Relaxed crystal structures

ZnMnO3 (R-3), relaxed in r2SCAN+U+rVV10:
{"group": "R-3", "cell": {"a": 4.95, "c": 13.691}, "sites": [["Zn", "6c", 0, 0, 0.1342], ["Mn", "6c", 0, 0, 0.341], ["O", "18f", 0.0154, 0.3745, 0.9226]]}

BaMnTeO6 (P312), relaxed in r2SCAN+U+rVV10:
{"group": "P312", "cell": {"a": 5.102, "c": 5.786}, "sites": [["Ba", "1a", 0, 0, 0], ["Mn", "1d", "1/3", "2/3", 0.5], ["Te", "1f", "2/3", "1/3", 0.5], ["O", "6l", 0.0031, 0.3859, 0.6867]]}

ZnMnTeO6 (P312), relaxed in r2SCAN+U+rVV10:
{"group": "P312", "cell": {"a": 4.97, "c": 4.46}, "sites": [["Zn", "1a", 0, 0, 0], ["Mn", "1d", "1/3", "2/3", 0.5], ["Te", "1f", "2/3", "1/3", 0.5], ["O", "6l", 0.0042, 0.3579, 0.7331]]}

CaMnGe2O6 (C2/c), relaxed in r2SCAN+U+rVV10:
{"group": "C2/c", "cell": {"a": 10.265, "b": 9.036, "c": 5.442, "beta": 103.93}, "sites": [["Ca", "4e", 0, 0.192, 0.25], ["Mn", "4e", 0, 0.5901, 0.25], ["Ge", "8f", 0.2142, 0.0988, 0.7657], ["O", "8f", 0.1131, 0.4026, 0.1421], ["O", "8f", 0.1347, 0.259, 0.6457], ["O", "8f", 0.1425, 0.033, 0.0168]]}

CaMnSi2O6 (C2/c), relaxed in r2SCAN+U+rVV10:
{"group": "C2/c", "cell": {"a": 9.918, "b": 9.065, "c": 5.252, "beta": 104.55}, "sites": [["Ca", "4e", 0, 0.1963, 0.25], ["Mn", "4e", 0, 0.593, 0.25], ["Si", "8f", 0.2123, 0.093, 0.7637], ["O", "8f", 0.1209, 0.4056, 0.1549], ["O", "8f", 0.1367, 0.2449, 0.6686], ["O", "8f", 0.151, 0.0218, 0.0067]]}

MgMn2SnO6 (R3), relaxed in r2SCAN+U+rVV10:
{"group": "R3", "cell": {"a": 5.157, "c": 13.995}, "sites": [["Mg", "3a", 0, 0, 0], ["Mn", "3a", 0, 0, 0.2039], ["Mn", "3a", 0, 0, 0.7165], ["Sn", "3a", 0, 0, 0.5099], ["O", "9b", 0.0046, 0.2919, 0.1133], ["O", "9b", 0.0339, 0.6953, 0.2728]]}
